Relaxed structures from a DFT study of Ga on Ru's site at the I1 stacking fault on (0001) in Ru (P63/mmc)

They can include metastable forms and reference structures, such as a clean host or a free molecule. Learned potentials proposed many of the starting structures, and made any amorphous part.

A guest at one site (GaRu131), relaxed in r2SCAN:
132
Lattice="8.1128 -4.6839 0 0 9.3679 0 -1.3521 0.7807 23.4827" pbc="T T T"
Ru 6.768 -3.907 2.106
Ru 2.709 -1.564 2.104
Ru 5.417 -1.566 2.106
Ru 1.358 0.777 2.12
Ru 4.061 0.778 2.104
Ru 6.768 0.777 2.109
Ru 0.008 3.118 2.106
Ru 2.711 3.119 2.103
Ru 5.413 3.118 2.108
Ru 1.358 5.463 2.108
Ru 4.063 5.46 2.109
Ru 0.007 7.803 2.103
Ru 4.062 -2.345 4.244
Ru 0.005 -0.004 4.244
Ru 2.711 -0.004 4.243
Ru 5.413 -0.003 4.244
Ru 1.358 2.339 4.244
Ru 6.766 2.338 4.244
Ru 0.006 4.681 4.243
Ru 2.711 4.681 4.244
Ru 5.414 4.68 4.243
Ru 6.765 -2.345 4.252
Ru 4.062 2.339 4.255
Ru 1.358 7.023 4.255
Ru 6.766 -3.907 6.372
Ru 2.711 -1.564 6.374
Ru 5.416 -1.566 6.383
Ru 1.358 0.777 6.382
Ru 4.063 0.776 6.374
Ru 6.767 0.777 6.377
Ru 0.006 3.12 6.372
Ru 2.708 3.121 6.372
Ru 5.411 3.118 6.384
Ru 1.358 5.465 6.384
Ru 4.062 5.461 6.377
Ru 0.004 7.804 6.372
Ru 4.062 -2.343 8.482
Ru 6.769 -2.347 8.492
Ru 2.706 -0.001 8.471
Ru 5.412 -0.004 8.482
Ru 1.357 2.34 8.472
Ru 4.056 2.338 8.491
Ru 6.764 2.34 8.481
Ru 0.006 4.68 8.48
Ru 2.708 4.682 8.481
Ru 5.415 4.68 8.48
Ru 1.355 7.028 8.491
Ru 0.004 9.365 8.472
Ru 5.409 -1.561 10.656
Ga 1.352 0.781 10.656
Ru 4.115 0.782 10.658
Ru 6.759 0.778 10.656
Ru 5.409 3.123 10.656
Ru -0.028 3.174 10.655
Ru 2.736 3.177 10.656
Ru 1.352 5.465 10.656
Ru 4.058 5.467 10.656
Ru 6.702 5.463 10.655
Ru -0.031 7.752 10.656
Ru 2.733 7.755 10.658
Ru 5.405 -3.119 12.831
Ru 4.048 -0.776 12.821
Ru 6.755 -0.779 12.831
Ru -0.002 1.563 12.842
Ru 2.7 1.565 12.841
Ru 5.402 1.565 12.833
Ru 1.349 3.901 12.822
Ru 4.053 3.906 12.832
Ru 6.761 3.907 12.822
Ru -0.004 6.247 12.832
Ru 2.698 6.249 12.833
Ru 1.347 8.589 12.841
Ru 6.754 -3.899 14.939
Ru 2.698 -1.559 14.941
Ru 5.401 -1.557 14.93
Ru 1.346 0.784 14.931
Ru 4.051 0.784 14.941
Ru 6.755 0.784 14.936
Ru -0.007 3.126 14.939
Ru 2.7 3.125 14.941
Ru 5.406 3.128 14.929
Ru 1.347 5.464 14.929
Ru 4.051 5.468 14.936
Ru -0.004 7.809 14.941
Ru 5.404 -3.12 17.069
Ru 1.346 -0.778 17.069
Ru 4.052 -0.778 17.061
Ru 6.756 -0.778 17.069
Ru -0.006 1.565 17.07
Ru 2.699 1.565 17.069
Ru 5.403 1.565 17.07
Ru 1.347 3.906 17.057
Ru 4.051 3.907 17.069
Ru 6.755 3.906 17.057
Ru -0.006 6.248 17.069
Ru 2.698 6.248 17.07
Ru 6.756 -3.9 19.209
Ru 2.697 -1.557 19.207
Ru 5.401 -1.557 19.207
Ru 1.346 0.784 19.193
Ru 4.049 0.785 19.207
Ru 6.754 0.785 19.204
Ru -0.005 3.125 19.209
Ru 2.697 3.127 19.21
Ru 5.404 3.127 19.205
Ru 1.346 5.467 19.205
Ru 4.049 5.468 19.204
Ru -0.007 7.811 19.21
Ru 5.407 -3.122 21.332
Ru 1.35 -0.779 21.337
Ru 4.054 -0.779 21.333
Ru 6.759 -0.779 21.332
Ru -0.001 1.562 21.339
Ru 2.702 1.562 21.337
Ru 5.406 1.562 21.335
Ru 1.35 3.904 21.332
Ru 4.054 3.904 21.333
Ru 6.759 3.904 21.332
Ru -0.002 6.247 21.333
Ru 2.703 6.247 21.335
Ru 2.706 -1.562 23.464
Ru 5.411 -1.563 23.462
Ru -1.35 0.78 23.458
Ru 1.353 0.78 23.457
Ru 4.058 0.78 23.464
Ru 0.002 3.121 23.458
Ru 2.706 3.122 23.463
Ru 5.411 3.122 23.463
Ru -1.35 5.463 23.461
Ru 1.354 5.463 23.463
Ru 4.059 5.464 23.461
Ru 0.002 7.805 23.463

A guest at one site (GaRu131), relaxed in r2SCAN:
132
Lattice="8.1128 -4.6839 0 0 9.3679 0 -1.3521 0.7807 23.4827" pbc="T T T"
Ru 6.771 -3.908 2.116
Ru 2.712 -1.565 2.102
Ru 5.416 -1.566 2.103
Ru 1.359 0.775 2.107
Ru 4.062 0.777 2.116
Ru 6.768 0.777 2.103
Ru 0.006 3.119 2.107
Ru 2.712 3.12 2.107
Ru 5.416 3.118 2.102
Ru 1.362 5.458 2.116
Ru 4.063 5.461 2.102
Ru 0.007 7.803 2.102
Ru 6.762 -2.346 4.236
Ru 2.713 -0.008 4.238
Ru 5.413 -0.002 4.25
Ru 4.068 2.338 4.238
Ru 6.767 2.34 4.243
Ru 0.005 4.685 4.236
Ru 2.712 4.684 4.236
Ru 4.061 7.022 4.243
Ru 0.003 9.361 4.236
Ru 1.359 2.338 4.259
Ru 5.415 4.681 4.251
Ru 1.358 7.021 4.251
Ru 1.355 0.78 6.349
Ru 0.009 3.117 6.345
Ru 2.706 3.12 6.349
Ru 6.77 -3.905 6.376
Ru 2.712 -1.566 6.376
Ru 5.412 -1.565 6.376
Ru 4.058 0.78 6.376
Ru 6.766 0.779 6.376
Ru 5.416 3.118 6.376
Ru 1.358 5.457 6.376
Ru 4.062 5.464 6.376
Ru 0.003 7.802 6.376
Ru 6.749 -2.355 8.486
Ru 4.061 -2.343 8.486
Ru 2.725 -0.011 8.489
Ru 5.413 -0.003 8.482
Ru 4.076 2.33 8.489
Ru 6.764 2.339 8.486
Ru 0.005 4.7 8.486
Ru 2.707 4.702 8.486
Ru 5.412 4.681 8.483
Ru 1.357 7.024 8.483
Ru -0.015 9.356 8.486
Ga 1.356 2.339 8.55
Ru 6.768 -3.902 10.649
Ru 1.355 5.458 10.649
Ru 2.689 -1.553 10.661
Ru 5.422 -1.549 10.66
Ru 1.347 0.722 10.705
Ru 4.053 0.783 10.651
Ru 6.757 0.763 10.66
Ru -0.043 3.147 10.707
Ru 5.393 3.131 10.661
Ru 2.753 3.156 10.705
Ru 4.056 5.449 10.659
Ru 0.013 7.815 10.659
Ru 1.348 -0.778 12.818
Ru 4.055 -0.777 12.831
Ru 6.759 -0.779 12.816
Ru -0.006 1.561 12.827
Ru 2.702 1.563 12.826
Ru 5.405 1.561 12.831
Ru 1.349 3.908 12.827
Ru 4.052 3.905 12.818
Ru 6.755 3.907 12.832
Ru 2.698 6.249 12.832
Ru 5.403 6.244 12.831
Ru -0.001 6.251 12.831
Ru 6.757 -3.898 14.928
Ru 2.698 -1.558 14.936
Ru 5.404 -1.561 14.932
Ru 1.348 0.788 14.94
Ru 4.047 0.786 14.929
Ru 6.758 0.784 14.932
Ru -0.006 3.126 14.942
Ru 2.696 3.123 14.94
Ru 5.402 3.126 14.936
Ru 1.346 5.465 14.928
Ru 4.051 5.469 14.934
Ru -0.007 7.809 14.934
Ru 5.403 -3.12 17.072
Ru 1.345 -0.777 17.063
Ru 4.052 -0.776 17.068
Ru 6.756 -0.778 17.064
Ru -0.008 1.564 17.068
Ru 2.7 1.564 17.072
Ru 5.403 1.562 17.068
Ru 1.346 3.908 17.068
Ru 4.05 3.908 17.063
Ru 6.753 3.908 17.068
Ru -0.005 6.249 17.072
Ru 2.696 6.249 17.068
Ru 2.697 -1.557 19.206
Ru 5.402 -1.558 19.204
Ru 1.345 0.785 19.205
Ru 4.049 0.785 19.202
Ru 6.754 0.785 19.204
Ru -0.007 3.127 19.213
Ru 2.697 3.127 19.205
Ru 5.401 3.127 19.206
Ru 1.346 5.47 19.202
Ru 4.049 5.469 19.205
Ru 6.753 5.468 19.202
Ru -0.007 7.811 19.205
Ru 5.408 -3.122 21.335
Ru 1.35 -0.778 21.33
Ru 4.055 -0.779 21.334
Ru 6.76 -0.78 21.326
Ru -0.003 1.562 21.329
Ru 2.703 1.562 21.335
Ru 5.406 1.562 21.334
Ru 1.35 3.906 21.329
Ru 4.053 3.904 21.33
Ru 6.758 3.906 21.334
Ru -0.001 6.245 21.335
Ru 2.701 6.246 21.334
Ru 2.706 -1.563 23.461
Ru 5.413 -1.563 23.456
Ru -1.35 0.781 23.455
Ru 1.354 0.781 23.458
Ru 4.056 0.781 23.46
Ru 0.003 3.121 23.474
Ru 2.705 3.121 23.458
Ru 5.411 3.122 23.461
Ru -1.348 5.462 23.456
Ru 1.352 5.463 23.455
Ru 4.06 5.464 23.46
Ru 0.002 7.804 23.46

A guest at one site (GaRu131), relaxed in r2SCAN:
132
Lattice="8.1128 -4.6839 0 0 9.3679 0 -1.3521 0.7807 23.4827" pbc="T T T"
Ru 5.417 -1.566 2.109
Ru 1.359 0.776 2.121
Ru 4.07 0.777 2.101
Ru 6.769 0.775 2.102
Ru 0.004 3.124 2.101
Ru 2.715 3.123 2.099
Ru 5.415 3.117 2.109
Ru 1.36 5.462 2.109
Ru 4.065 5.46 2.102
Ru 6.762 5.46 2.101
Ru 0.005 7.797 2.099
Ru 2.714 7.797 2.101
Ru 4.065 -2.346 4.245
Ru 6.767 -2.345 4.248
Ru 2.715 -0.006 4.209
Ru 5.416 -0.005 4.245
Ru 1.36 2.341 4.208
Ru 4.062 2.339 4.247
Ru 6.766 2.337 4.244
Ru 0.007 4.682 4.244
Ru 2.711 4.682 4.244
Ru 5.414 4.679 4.244
Ru 1.357 7.022 4.247
Ru 0.004 9.361 4.208
Ru 6.752 -3.898 6.38
Ru 5.412 -1.564 6.381
Ga 1.358 0.777 6.363
Ru 4.079 0.786 6.382
Ru 6.767 0.776 6.381
Ru -0.009 3.127 6.38
Ru 2.727 3.127 6.38
Ru 5.418 3.12 6.38
Ru 1.359 5.458 6.38
Ru 4.063 5.461 6.381
Ru 0.007 7.785 6.38
Ru 2.711 7.784 6.382
Ru 4.064 -2.344 8.49
Ru 6.763 -2.343 8.487
Ru 0.009 -0.002 8.52
Ru 2.703 0.001 8.522
Ru 5.414 -0.006 8.49
Ru 1.359 2.335 8.52
Ru 4.063 2.342 8.486
Ru 6.763 2.339 8.489
Ru 0.006 4.684 8.489
Ru 2.708 4.683 8.489
Ru 5.412 4.679 8.489
Ru 1.356 7.02 8.486
Ru 1.351 0.781 10.635
Ru 2.72 -1.556 10.663
Ru 5.402 -1.558 10.655
Ru 4.059 0.764 10.663
Ru 6.762 0.782 10.663
Ru 0.012 3.138 10.665
Ru 2.693 3.135 10.665
Ru 5.415 3.128 10.653
Ru 6.753 5.446 10.665
Ru 1.351 5.456 10.653
Ru 4.056 5.463 10.663
Ru -0.017 7.81 10.665
Ru 5.404 -3.12 12.827
Ru 1.348 -0.778 12.833
Ru 4.051 -0.778 12.829
Ru 6.756 -0.778 12.827
Ru -0.007 1.565 12.833
Ru 2.7 1.564 12.833
Ru 5.402 1.566 12.829
Ru 1.349 3.905 12.829
Ru 4.053 3.905 12.829
Ru 6.757 3.906 12.829
Ru -0.003 6.248 12.829
Ru 2.698 6.248 12.829
Ru 6.756 -3.897 14.937
Ru 2.697 -1.558 14.937
Ru 5.405 -1.559 14.935
Ru 1.344 0.785 14.929
Ru 4.049 0.785 14.937
Ru 6.754 0.785 14.935
Ru -0.008 3.124 14.937
Ru 2.699 3.126 14.939
Ru 5.401 3.125 14.935
Ru 1.346 5.47 14.935
Ru 4.049 5.468 14.935
Ru -0.005 7.81 14.939
Ru 5.401 -3.119 17.066
Ru 1.345 -0.776 17.068
Ru 4.05 -0.777 17.065
Ru 6.754 -0.776 17.066
Ru -0.004 1.564 17.075
Ru 2.696 1.565 17.068
Ru 5.403 1.564 17.067
Ru 1.345 3.908 17.064
Ru 4.049 3.908 17.067
Ru 6.753 3.907 17.064
Ru -0.007 6.249 17.067
Ru 2.699 6.249 17.067
Ru 6.755 -3.899 19.202
Ru 2.696 -1.557 19.205
Ru 5.401 -1.557 19.204
Ru 1.345 0.785 19.2
Ru 4.048 0.786 19.205
Ru 6.754 0.785 19.205
Ru -0.007 3.125 19.202
Ru 2.697 3.126 19.206
Ru 5.401 3.127 19.204
Ru 1.345 5.469 19.204
Ru 4.049 5.468 19.205
Ru -0.007 7.811 19.206
Ru 5.407 -3.122 21.328
Ru 1.349 -0.777 21.33
Ru 4.056 -0.78 21.332
Ru 6.76 -0.779 21.328
Ru -0.002 1.562 21.344
Ru 2.7 1.562 21.33
Ru 5.406 1.563 21.334
Ru 1.35 3.904 21.328
Ru 4.053 3.905 21.333
Ru 6.759 3.905 21.328
Ru -0.003 6.248 21.333
Ru 2.702 6.247 21.334
Ru 2.707 -1.563 23.458
Ru 5.413 -1.564 23.465
Ru -1.35 0.78 23.46
Ru 1.354 0.779 23.46
Ru 4.059 0.78 23.458
Ru 0.002 3.121 23.46
Ru 2.705 3.119 23.467
Ru 5.411 3.12 23.457
Ru -1.35 5.463 23.458
Ru 1.355 5.464 23.457
Ru 4.059 5.464 23.458
Ru 0.003 7.807 23.467

A guest at one site (GaRu131), relaxed in r2SCAN:
132
Lattice="8.1128 -4.6839 0 0 9.3679 0 -1.3521 0.7807 23.4827" pbc="T T T"
Ru 5.414 -1.565 2.107
Ga 1.36 0.776 2.115
Ru 4.085 0.785 2.109
Ru 6.769 0.776 2.108
Ru -0.01 3.13 2.107
Ru 2.732 3.131 2.108
Ru 5.419 3.119 2.107
Ru 1.361 5.457 2.107
Ru 4.065 5.46 2.108
Ru 6.75 5.47 2.107
Ru 0.006 7.778 2.108
Ru 2.714 7.779 2.109
Ru 6.768 -2.346 4.246
Ru 4.062 2.338 4.246
Ru 1.358 7.023 4.246
Ru 4.065 -2.346 4.252
Ru 2.715 -0.006 4.284
Ru 5.416 -0.006 4.252
Ru 1.361 2.342 4.281
Ru 6.766 2.338 4.251
Ru 0.009 4.681 4.251
Ru 2.711 4.681 4.251
Ru 5.416 4.678 4.251
Ru 0.005 9.36 4.281
Ru 6.763 -3.905 6.387
Ru 5.417 -1.566 6.378
Ru 1.357 0.778 6.371
Ru 4.068 0.779 6.389
Ru 6.768 0.777 6.385
Ru 0.003 3.121 6.387
Ru 2.714 3.12 6.39
Ru 5.414 3.118 6.376
Ru 1.359 5.462 6.376
Ru 4.063 5.461 6.385
Ru 0.007 7.799 6.39
Ru 2.711 7.798 6.389
Ru 4.061 -2.344 8.49
Ru 6.767 -2.345 8.483
Ru 2.708 -0.002 8.489
Ru 5.413 -0.003 8.49
Ru 1.356 2.341 8.491
Ru 4.061 2.34 8.481
Ru 6.765 2.339 8.49
Ru 0.005 4.681 8.49
Ru 2.709 4.681 8.49
Ru 5.413 4.681 8.49
Ru 1.356 7.023 8.481
Ru 0.003 9.365 8.491
Ru 1.355 0.779 10.641
Ru 2.703 -1.557 10.662
Ru 5.412 -1.563 10.661
Ru 4.052 0.78 10.662
Ru 6.761 0.781 10.655
Ru 0.001 3.126 10.663
Ru 2.703 3.121 10.667
Ru 5.408 3.126 10.656
Ru 1.349 5.463 10.656
Ru 4.057 5.464 10.655
Ru 6.758 5.462 10.663
Ru 0.001 7.809 10.667
Ru 5.403 -3.12 12.827
Ru 4.052 -0.778 12.825
Ru 6.756 -0.777 12.827
Ru -0.003 1.563 12.832
Ru 2.699 1.566 12.828
Ru 5.403 1.563 12.828
Ru 1.349 3.907 12.825
Ru 4.05 3.906 12.827
Ru 6.756 3.904 12.825
Ru -0.005 6.249 12.827
Ru 2.7 6.249 12.828
Ru 1.346 8.59 12.828
Ru 6.756 -3.899 14.929
Ru 2.697 -1.557 14.933
Ru 5.402 -1.558 14.933
Ru 1.344 0.785 14.927
Ru 4.049 0.785 14.933
Ru 6.754 0.785 14.933
Ru -0.007 3.125 14.929
Ru 2.697 3.125 14.935
Ru 5.401 3.125 14.932
Ru 1.346 5.469 14.932
Ru 4.05 5.469 14.933
Ru -0.006 7.812 14.935
Ru 5.403 -3.119 17.06
Ru 1.344 -0.775 17.061
Ru 4.051 -0.778 17.063
Ru 6.755 -0.777 17.06
Ru -0.006 1.565 17.08
Ru 2.695 1.565 17.061
Ru 5.401 1.565 17.066
Ru 1.346 3.907 17.058
Ru 4.048 3.907 17.064
Ru 6.755 3.907 17.058
Ru 2.698 6.25 17.066
Ru -0.008 6.251 17.064
Ru 6.753 -3.899 19.202
Ru 2.696 -1.557 19.2
Ru 5.401 -1.557 19.21
Ru 1.345 0.785 19.202
Ru 4.049 0.786 19.2
Ru 6.752 0.786 19.2
Ru -0.007 3.127 19.202
Ru 2.695 3.126 19.211
Ru 5.401 3.126 19.199
Ru 1.345 5.469 19.199
Ru 4.048 5.469 19.2
Ru -0.008 7.813 19.211
Ru 4.054 -0.78 21.336
Ru 6.756 -0.775 21.325
Ru -0.003 1.563 21.343
Ru 2.706 1.564 21.325
Ru 5.406 1.563 21.329
Ru 1.353 3.908 21.324
Ru 4.052 3.904 21.336
Ru 6.757 3.9 21.324
Ru -0.003 6.248 21.336
Ru 2.702 6.246 21.329
Ru 5.402 6.246 21.325
Ru 1.351 8.584 21.325
Ru 1.355 0.779 23.428
Ru 0.004 3.123 23.429
Ru 6.762 5.461 23.429
Ru 2.708 -1.562 23.458
Ru 5.412 -1.563 23.461
Ru 4.059 0.778 23.458
Ru 2.705 3.121 23.462
Ru 5.409 3.121 23.457
Ru -1.349 5.465 23.457
Ru 1.354 5.465 23.457
Ru 4.058 5.462 23.457
Ru 0.002 7.807 23.462

A guest at one site (GaRu131), relaxed in r2SCAN:
132
Lattice="8.1128 -4.6839 0 0 9.3679 0 -1.3521 0.7807 23.4827" pbc="T T T"
Ru 6.766 -3.907 2.143
Ru 2.712 -1.566 2.108
Ru 5.414 -1.567 2.111
Ru 1.362 0.78 2.144
Ru 4.065 0.778 2.112
Ru 6.769 0.775 2.112
Ru 0.008 3.118 2.107
Ru 2.713 3.118 2.112
Ru 5.416 3.118 2.107
Ru 1.359 5.459 2.112
Ru 4.064 5.462 2.111
Ru 0.006 7.799 2.144
Ru 4.062 -2.345 4.247
Ru 0.007 -0.004 4.235
Ru 4.064 2.339 4.245
Ru 0.007 4.679 4.245
Ru 6.765 -2.342 4.255
Ru 2.717 -0.004 4.256
Ru 5.414 -0.003 4.252
Ru 1.361 2.343 4.257
Ru 6.764 2.334 4.257
Ru 2.71 4.681 4.252
Ru 5.41 4.68 4.255
Ru 1.362 7.017 4.256
Ru 6.767 -3.907 6.382
Ru 2.711 -1.565 6.377
Ru 5.416 -1.564 6.383
Ru 1.358 0.777 6.382
Ru 4.064 0.776 6.384
Ru 6.766 0.776 6.384
Ru 0.007 3.117 6.374
Ru 2.711 3.12 6.384
Ru 5.417 3.12 6.374
Ru 1.36 5.46 6.384
Ru 4.063 5.46 6.383
Ru 0.007 7.803 6.382
Ru 4.06 -2.344 8.489
Ru 6.767 -2.347 8.49
Ru 0.005 -0.003 8.476
Ru 2.709 -0.001 8.49
Ru 5.413 -0.003 8.488
Ru 1.356 2.34 8.491
Ru 4.063 2.34 8.488
Ru 6.765 2.34 8.491
Ru 0.005 4.679 8.488
Ru 2.709 4.681 8.488
Ru 5.416 4.681 8.49
Ru 1.355 7.023 8.49
Ru 6.76 -3.903 10.671
Ru 2.708 -1.563 10.656
Ru 5.407 -1.565 10.655
Ru 1.354 0.786 10.66
Ru 4.054 0.781 10.657
Ru 6.762 0.786 10.656
Ru 0.005 3.121 10.656
Ru 2.7 3.119 10.656
Ru 5.413 3.12 10.656
Ru 1.35 5.466 10.657
Ru 4.059 5.468 10.655
Ru -0.004 7.802 10.66
Ru 5.407 -3.122 12.822
Ru 1.347 -0.778 12.826
Ru 4.052 -0.778 12.827
Ru 6.757 -0.777 12.827
Ru -0.004 1.564 12.823
Ru 2.699 1.563 12.825
Ru 5.404 1.563 12.827
Ru 1.348 3.906 12.827
Ru 4.051 3.905 12.827
Ru 6.756 3.905 12.823
Ru -0.004 6.249 12.825
Ru 2.7 6.248 12.827
Ru 6.755 -3.9 14.944
Ru 2.696 -1.557 14.931
Ru 5.404 -1.559 14.927
Ru 1.344 0.783 14.929
Ru 4.051 0.784 14.933
Ru 6.755 0.782 14.932
Ru -0.007 3.125 14.928
Ru 2.7 3.127 14.932
Ru 5.403 3.128 14.928
Ru 1.347 5.468 14.933
Ru 4.052 5.467 14.927
Ru -0.006 7.812 14.929
Ru 5.401 -3.118 17.064
Ru 1.345 -0.776 17.071
Ru 4.051 -0.776 17.061
Ru 6.755 -0.779 17.072
Ru -0.005 1.566 17.063
Ru 2.697 1.565 17.061
Ru 5.401 1.564 17.061
Ru 1.346 3.908 17.061
Ru 4.052 3.908 17.072
Ru 6.755 3.905 17.063
Ru -0.006 6.25 17.061
Ru 2.698 6.248 17.061
Ru 6.754 -3.899 19.215
Ru 2.695 -1.556 19.207
Ru 5.4 -1.552 19.197
Ru 1.35 0.784 19.196
Ru 4.048 0.785 19.199
Ru 6.753 0.783 19.207
Ru -0.005 3.132 19.196
Ru 2.698 3.128 19.207
Ru 5.398 3.123 19.196
Ru 1.344 5.469 19.199
Ru 4.044 5.467 19.197
Ru -0.004 7.807 19.196
Ru 5.406 -3.121 21.298
Ru 1.348 -0.778 21.335
Ru 4.051 -0.778 21.33
Ru 6.759 -0.78 21.334
Ru -0.002 1.566 21.298
Ru 2.702 1.564 21.33
Ru 5.405 1.561 21.329
Ru 1.351 3.907 21.329
Ru 4.055 3.904 21.334
Ru 6.756 3.903 21.298
Ru -0.003 6.246 21.33
Ru 2.699 6.249 21.33
Ru 2.708 -1.563 23.462
Ru 5.409 -1.542 23.46
Ga -1.35 0.779 23.467
Ru 1.371 0.772 23.463
Ru 4.058 0.78 23.462
Ru 0.002 3.143 23.462
Ru 2.703 3.12 23.461
Ru 5.392 3.111 23.462
Ru -1.351 5.467 23.461
Ru 1.353 5.464 23.462
Ru 4.04 5.454 23.46
Ru 0.017 7.795 23.463
